Relaxed structures from a DFT study of CH3F adsorbed on α-cristobalite SiO2(101) with 4.9 single silanols per nm²

They can include metastable forms and reference structures, such as a clean host or a free molecule. Learned potentials proposed many of the starting structures, and made any amorphous part.

A slab (CFH19O64Si32), relaxed in r2SCAN+rVV10 with the first 40 atoms held:
117
Lattice="12.8567 0 0 -2.0524 12.6918 0 0 0 25" pbc="T T F"
H 7.08 2.814 5
H 3.353 5.987 5
H -0.375 9.16 5
H 8.755 12.333 5
H 1.73 0.184 5.474
H 10.859 3.357 5.474
H 7.132 6.53 5.474
H 3.405 9.703 5.474
O 5.86 1.102 6.332
O 2.133 4.275 6.332
O 11.262 7.448 6.332
O 7.535 10.621 6.332
Si 6.589 2.542 6.355
Si 2.862 5.715 6.355
Si -0.866 8.888 6.355
Si 8.264 12.061 6.355
Si 2.254 0.294 6.843
O 9.267 0.518 6.773
Si 11.383 3.467 6.843
O 5.539 3.691 6.773
Si 7.656 6.64 6.843
O 1.812 6.864 6.773
Si 3.929 9.813 6.843
O 10.941 10.037 6.773
O 0 2.816 6.898
O 9.129 5.989 6.898
O 5.402 9.162 6.898
O 1.675 12.335 6.898
Si 5.232 0.017 7.345
O 2.383 1.84 7.29
Si 1.505 3.19 7.345
O 11.512 5.013 7.29
Si 10.634 6.363 7.345
O 7.785 8.186 7.29
Si 6.907 9.536 7.345
O 4.058 11.358 7.29
O 7.806 2.577 7.414
O 4.078 5.75 7.414
O 0.351 8.923 7.414
O 9.48 12.096 7.414
Si 1.647 8.065 7.847
Si 9.105 1.719 7.854
O 10.408 2.673 7.864
Si 5.375 4.892 7.853
O 6.68 5.845 7.865
O 2.954 9.015 7.866
Si 10.782 11.24 7.852
O -0.773 12.196 7.862
O 5.264 0.659 8.823
O 1.548 3.837 8.819
O 10.645 6.99 8.833
O 6.934 10.145 8.839
O 1.41 7.488 9.336
O 8.913 1.15 9.355
O 5.163 4.325 9.351
O 10.611 10.679 9.356
O 0.082 2.155 10.196
Si 0.867 3.57 10.249
O 1.809 11.638 10.229
Si 4.611 0.381 10.267
O 9.193 5.341 10.27
Si 9.992 6.751 10.289
O 5.488 8.499 10.301
Si 6.295 9.905 10.299
O 3.565 1.562 10.615
O -0.157 4.768 10.586
O 8.997 7.97 10.643
O 5.284 11.124 10.621
Si 9.397 1.358 10.888
Si 5.646 4.504 10.887
Si 1.921 7.662 10.858
Si -1.758 10.895 10.887
O 3.386 7.004 11.018
O 10.874 0.751 11.113
O 7.117 3.883 11.087
O -0.286 10.28 11.127
O 9.506 2.922 11.274
O 5.749 6.058 11.316
O 2.069 9.217 11.27
O -1.641 12.462 11.269
O 5.772 0.417 11.392
Si 12.417 1.137 11.351
O 2.021 3.571 11.384
Si 8.649 4.288 11.382
O 11.163 6.733 11.406
Si 4.906 7.437 11.373
O 7.452 9.915 11.424
Si 1.268 10.616 11.372
Si 3.336 2.699 11.744
O 8.36 0.563 11.844
O 4.605 3.697 11.832
Si -0.372 5.872 11.752
O 0.894 6.879 11.833
Si 8.807 9.1 11.799
O 10.048 10.132 11.837
Si 5.043 12.251 11.758
O -0.232 1.871 12.797
O 5.04 8.152 12.825
O 1.506 11.306 12.83
O 8.759 4.948 12.861
H 0.659 1.805 13.168
O 2.984 2.001 13.175
H -0.497 4.163 13.185
O -0.619 5.121 13.174
H 9.64 5.102 13.22
H 2.796 5.544 13.226
H 2.415 11.27 13.162
O 4.687 11.539 13.179
H 3.341 1.121 13.337
O 8.716 8.445 13.271
H 8.143 7.682 13.388
H 5.124 10.702 13.374
H 4.708 7.636 13.576
C 2.908 5.516 14.308
H 3.176 4.516 14.646
F 3.96 6.384 14.666
H 2.001 5.87 14.794

A slab (CFH19O64Si32), relaxed in r2SCAN+rVV10 with the first 40 atoms held:
117
Lattice="12.8567 0 0 -2.0524 12.6918 0 0 0 25" pbc="T T F"
H 7.08 2.814 5
H 3.353 5.987 5
H -0.375 9.16 5
H 8.755 12.333 5
H 1.73 0.184 5.474
H 10.859 3.357 5.474
H 7.132 6.53 5.474
H 3.405 9.703 5.474
O 5.86 1.102 6.332
O 2.133 4.275 6.332
O 11.262 7.448 6.332
O 7.535 10.621 6.332
Si 6.589 2.542 6.355
Si 2.862 5.715 6.355
Si -0.866 8.888 6.355
Si 8.264 12.061 6.355
Si 2.254 0.294 6.843
O 9.267 0.518 6.773
Si 11.383 3.467 6.843
O 5.539 3.691 6.773
Si 7.656 6.64 6.843
O 1.812 6.864 6.773
Si 3.929 9.813 6.843
O 10.941 10.037 6.773
O 0 2.816 6.898
O 9.129 5.989 6.898
O 5.402 9.162 6.898
O 1.675 12.335 6.898
Si 5.232 0.017 7.345
O 2.383 1.84 7.29
Si 1.505 3.19 7.345
O 11.512 5.013 7.29
Si 10.634 6.363 7.345
O 7.785 8.186 7.29
Si 6.907 9.536 7.345
O 4.058 11.358 7.29
O 7.806 2.577 7.414
O 4.078 5.75 7.414
O 0.351 8.923 7.414
O 9.48 12.096 7.414
Si 9.106 1.72 7.854
O 10.408 2.675 7.864
Si 5.378 4.892 7.854
O 6.68 5.848 7.863
Si 1.649 8.064 7.852
O 2.953 9.019 7.864
Si 10.781 11.238 7.852
O -0.775 12.195 7.863
O 5.246 0.67 8.816
O 1.521 3.832 8.824
O 10.668 7.009 8.819
O 6.903 10.166 8.835
O 1.443 7.487 9.346
O 8.927 1.154 9.359
O 5.189 4.316 9.351
O 10.6 10.662 9.352
O 9.177 5.363 10.22
Si 9.976 6.773 10.248
O 1.74 11.702 10.24
Si 4.567 0.433 10.254
O 0.049 2.191 10.252
Si 0.843 3.604 10.264
O 5.453 8.542 10.305
Si 6.25 9.951 10.294
O 3.544 1.64 10.579
O -0.169 4.818 10.591
O 8.966 7.993 10.556
O 5.259 11.178 10.643
Si 9.388 1.385 10.896
Si 5.651 4.539 10.89
Si 1.921 7.701 10.879
Si 11.069 10.884 10.887
O 7.125 3.935 11.147
O 3.383 7.068 11.111
O 10.853 0.77 11.178
O 2.052 9.269 11.239
O -0.316 10.286 11.155
O -1.682 12.454 11.249
O 9.508 2.954 11.257
O 5.765 6.104 11.258
O 5.732 0.476 11.371
Si 12.406 1.142 11.388
O 2 3.622 11.396
Si 8.669 4.329 11.368
O 11.121 6.79 11.39
Si 4.916 7.472 11.408
O 7.429 9.957 11.407
Si 1.237 10.653 11.379
Si 3.323 2.755 11.736
Si -0.407 5.936 11.742
Si 8.755 9.086 11.733
O 4.597 3.746 11.83
O 0.858 6.936 11.834
O 10.01 10.106 11.832
Si 4.996 12.32 11.769
O 8.333 0.615 11.851
O 8.903 5.035 12.821
O 1.487 11.326 12.84
O -0.203 1.804 12.858
O 5.039 8.094 12.896
O 2.969 2.022 13.148
O 8.491 8.331 13.148
H 0.714 1.784 13.168
H 9.81 4.997 13.158
O -0.764 5.211 13.156
H 8.696 7.39 13.199
H 2.395 11.279 13.173
O 4.604 11.682 13.204
H 3.382 1.17 13.326
H -0.349 4.363 13.344
H 5.91 8.306 13.25
H 7.83 11.617 13.609
H 5.22 11.087 13.656
F 6.567 10.271 14.466
C 7.72 11.082 14.553
H 8.566 10.424 14.73
H 7.573 11.776 15.378

A slab (CFH19O64Si32), relaxed in r2SCAN+rVV10 with the first 40 atoms held:
117
Lattice="12.8567 0 0 -2.0524 12.6918 0 0 0 25" pbc="T T F"
H 7.08 2.814 5
H 3.353 5.987 5
H -0.375 9.16 5
H 8.755 12.333 5
H 1.73 0.184 5.474
H 10.859 3.357 5.474
H 7.132 6.53 5.474
H 3.405 9.703 5.474
O 5.86 1.102 6.332
O 2.133 4.275 6.332
O 11.262 7.448 6.332
O 7.535 10.621 6.332
Si 6.589 2.542 6.355
Si 2.862 5.715 6.355
Si -0.866 8.888 6.355
Si 8.264 12.061 6.355
Si 2.254 0.294 6.843
O 9.267 0.518 6.773
Si 11.383 3.467 6.843
O 5.539 3.691 6.773
Si 7.656 6.64 6.843
O 1.812 6.864 6.773
Si 3.929 9.813 6.843
O 10.941 10.037 6.773
O 0 2.816 6.898
O 9.129 5.989 6.898
O 5.402 9.162 6.898
O 1.675 12.335 6.898
Si 5.232 0.017 7.345
O 2.383 1.84 7.29
Si 1.505 3.19 7.345
O 11.512 5.013 7.29
Si 10.634 6.363 7.345
O 7.785 8.186 7.29
Si 6.907 9.536 7.345
O 4.058 11.358 7.29
O 7.806 2.577 7.414
O 4.078 5.75 7.414
O 0.351 8.923 7.414
O 9.48 12.096 7.414
Si 9.106 1.72 7.854
O 10.408 2.675 7.864
Si 5.378 4.892 7.854
O 6.68 5.847 7.863
Si 1.649 8.064 7.852
O 2.953 9.019 7.864
Si 10.781 11.238 7.852
O -0.775 12.195 7.863
O 5.246 0.67 8.816
O 1.522 3.832 8.824
O 10.669 7.008 8.819
O 6.903 10.165 8.835
O 1.441 7.487 9.346
O 8.927 1.154 9.359
O 5.189 4.317 9.352
O 10.6 10.662 9.352
O 9.177 5.363 10.219
Si 9.976 6.772 10.248
O 1.741 11.701 10.239
Si 4.567 0.432 10.254
O 0.049 2.191 10.251
Si 0.843 3.604 10.264
O 5.454 8.541 10.306
Si 6.25 9.95 10.295
O 3.543 1.638 10.579
O -0.17 4.817 10.59
O 8.966 7.993 10.556
O 5.259 11.177 10.643
Si 9.388 1.385 10.896
Si 5.65 4.539 10.89
Si 1.92 7.7 10.879
Si 11.069 10.884 10.887
O 7.125 3.935 11.147
O 3.382 7.066 11.109
O 10.853 0.77 11.177
O 2.052 9.267 11.239
O -0.316 10.286 11.155
O -1.682 12.454 11.25
O 9.507 2.954 11.258
O 5.764 6.103 11.26
O 5.732 0.476 11.371
Si 12.406 1.143 11.388
O 2 3.621 11.396
Si 8.669 4.329 11.368
O 11.121 6.789 11.39
Si 4.914 7.471 11.408
O 7.429 9.956 11.409
Si 1.237 10.652 11.378
Si 3.323 2.753 11.736
Si -0.408 5.934 11.742
Si 8.756 9.085 11.734
O 4.596 3.744 11.83
O 0.858 6.935 11.833
O 10.009 10.106 11.832
Si 4.997 12.318 11.768
O 8.333 0.614 11.851
O 8.903 5.036 12.821
O 1.487 11.327 12.84
O -0.203 1.805 12.857
O 5.033 8.093 12.897
O 2.968 2.021 13.148
O 8.494 8.328 13.148
H 0.714 1.785 13.168
H 9.81 4.998 13.157
O -0.765 5.208 13.156
H 8.693 7.386 13.195
H 2.396 11.279 13.172
O 4.604 11.68 13.203
H 3.379 1.167 13.325
H -0.352 4.358 13.341
H 5.902 8.307 13.253
H 7.816 11.617 13.638
H 5.217 11.08 13.653
F 6.552 10.256 14.468
C 7.706 11.064 14.571
H 8.552 10.401 14.734
H 7.56 11.741 15.41
